Relaxed surfaces of SrGeCuLiSe4 (I-4)

Miller indices refer to the conventional cell with roughly a = 6.8 Å, c = 8.0 Å. A slab's termination, or an adsorbate's site, needn't be the most stable one. Unless it was free, the lattice is the bulk crystal's, which may come from another functional.

A (100) slab (4 Cu, 4 Ge, 4 Li, 16 Se and 4 Sr atoms), relaxed in r2SCAN:
32
Lattice="6.7946 0 0 0 8.2987 0 0 0 28.45" pbc="T T F"
Se 4.433 1.648 7.591
Se 1.95 6.819 7.727
Ge 3.319 0.064 8.879
Li 6.318 1.234 9.242
Sr 3.327 4.163 9.181
Cu 0.32 6.661 9.415
Se 4.931 7.048 10.199
Se 1.975 1.301 10.443
Se 5.318 2.824 11.21
Se 1.404 5.509 11.227
Cu 3.311 2.11 12.377
Ge 6.775 4.142 12.54
Li 3.508 6.309 12.522
Sr 0.032 8.277 12.601
Se 1.389 2.732 13.802
Se 5.537 5.527 13.996
Se 4.655 1.378 14.454
Se 2.008 6.882 14.648
Sr 3.365 4.128 15.849
Li 6.684 2.16 15.928
Ge 3.416 8.292 15.91
Cu 0.086 6.259 16.073
Se 1.993 1.36 17.223
Se 4.873 6.973 17.24
Se 1.422 5.451 18.007
Se 5.261 2.899 18.251
Cu 3.078 2.512 19.035
Li 3.873 5.384 19.208
Sr 0.07 0.013 19.269
Ge 0.078 4.214 19.571
Se 1.447 2.67 20.723
Se 5.759 5.798 20.859

A (001) slab (6 Cu, 6 Ge, 6 Li, 24 Se and 6 Sr atoms), relaxed in r2SCAN with the first 20 atoms held:
48
Lattice="6.7946 0 0 0 13.5891 0 0 0 27.848" pbc="T T F"
Li 3.397 0 11.849
Cu 0 3.397 11.849
Li 3.397 6.795 11.849
Cu 0 10.192 11.849
Se 4.826 2.098 12.562
Se 1.968 4.697 12.562
Se 4.826 8.892 12.562
Se 1.968 11.491 12.562
Sr 0 0 13.924
Ge 3.397 3.397 13.924
Sr 0 6.795 13.924
Ge 3.397 10.192 13.924
Se 2.098 1.968 15.286
Se 4.697 4.826 15.286
Se 2.098 8.763 15.286
Se 4.697 11.621 15.286
Cu 3.397 0 15.999
Li 0 3.397 15.999
Cu 3.397 6.795 15.999
Li 0 10.192 15.999
Se 5.169 1.178 8.319
Se 1.507 5.479 8.381
Se 5.406 8.22 8.358
Se 1.476 12.164 8.354
Cu 3.383 13.391 8.504
Li 0.15 9.983 9.133
Ge 6.769 0 9.616
Ge 0.018 6.752 9.55
Sr 3.375 3.534 9.901
Sr 3.495 10.057 9.973
Se 1.253 1.431 11.017
Se 1.257 8.262 11.031
Se 5.547 12.107 11.033
Se 5.538 5.431 11.131
Se 1.391 12.327 16.644
Se 5.413 1.215 16.734
Se 5.305 8.086 16.859
Se 1.48 5.541 16.96
Sr 3.403 10.429 17.891
Sr 3.413 3.17 17.979
Ge 0.11 0.028 18.218
Ge 6.691 6.767 18.311
Li 3.349 6.814 18.688
Cu 0.124 10.202 19.363
Se 1.366 1.438 19.49
Se 5.264 5.418 19.544
Se 1.338 8.297 19.527
Se 5.603 12.028 19.474

A (101) slab (6 Cu, 6 Ge, 6 Li, 24 Se and 6 Sr atoms), relaxed in r2SCAN with the first 22 atoms held:
48
Lattice="6.7946 0 0 0 10.7254 0 0 0 31.1717" pbc="T T F"
Se 5.495 3.359 12.297
Se 2.098 8.722 12.297
Sr 3.397 1.058 12.957
Sr 0 6.421 12.957
Se 1.968 4.038 13.717
Se 5.365 9.401 13.717
Cu 0 2.664 14.272
Cu 3.397 8.026 14.272
Se 1.3 0.866 15.343
Se 4.697 6.228 15.343
Ge 3.397 4.269 15.586
Ge 0 9.631 15.586
Se 4.826 2.391 15.728
Se 1.429 7.754 15.728
Li 3.397 0.511 16.9
Li 0 5.874 16.9
Se 2.098 4.418 17.555
Se 5.495 9.78 17.555
Sr 0 2.117 18.214
Sr 3.397 7.479 18.214
Se 5.365 5.096 18.974
Se 1.968 10.459 18.974
Sr 6.748 0.357 8.224
Se 5.327 3.117 8.389
Se 1.765 8.632 8.42
Cu 3.71 1.851 9.535
Cu 0.174 7.262 9.485
Se 1.347 5.271 10.084
Ge 6.755 3.406 10.274
Se 4.837 6.787 10.293
Ge 3.297 8.573 10.251
Se 4.704 10.514 10.255
Se 1.535 1.56 10.428
Li 3.432 4.805 11.492
Li 0.037 10.153 11.744
Cu 0.059 8.959 19.444
Cu 3.365 3.777 19.566
Se 4.79 1.816 20.509
Se 1.333 7.238 20.632
Se 1.348 3.427 20.904
Ge 6.732 5.345 20.912
Ge 3.403 10.646 20.881
Se 4.982 8.902 21.042
Li 0.075 0.102 21.471
Li 3.635 6.993 21.928
Se 2.225 0.169 22.888
Sr 3.49 2.989 22.86
Se 5.401 5.39 22.87

A (211) slab (4 Cu, 4 Ge, 4 Li, 16 Se and 4 Sr atoms), relaxed in r2SCAN with the first 13 atoms held:
32
Lattice="6.3482 0 0 1.788 10.5753 0 0 0 26.2861" pbc="T T F"
Se 4.596 1.557 11.433
Cu 0.462 0.477 11.453
Se 3.282 5.163 11.862
Se 3.533 9.011 11.963
Sr 6.348 4.365 12.166
Li 5.886 8.254 12.879
Se 1.285 1.731 13.407
Ge 3.636 1.568 13.593
Cu 3.174 5.457 14.306
Se 7.308 6.537 14.286
Se 5.994 10.143 14.716
Se 4.457 3.416 14.816
Sr 2.712 9.346 15.019
Se 3.754 2.058 7.623
Ge 5.883 2.158 8.356
Se 3.64 7.139 8.497
Se 0.449 0.153 8.983
Se 6.925 4.128 8.969
Cu 5.571 6.003 9.149
Sr 5.323 9.902 9.383
Li 3.153 3.512 9.719
Ge 2.781 7.164 10.675
Se 6.765 7.4 10.66
Li 0.458 2.454 15.873
Se 3.977 6.736 16.385
Ge 6.356 6.539 16.507
Cu 5.504 10.077 17.072
Se 1.866 0.834 17.546
Sr 3.391 3.693 17.567
Se 6.742 4.478 17.645
Se 7.088 8.44 17.762
Li 3.243 8.963 18.223
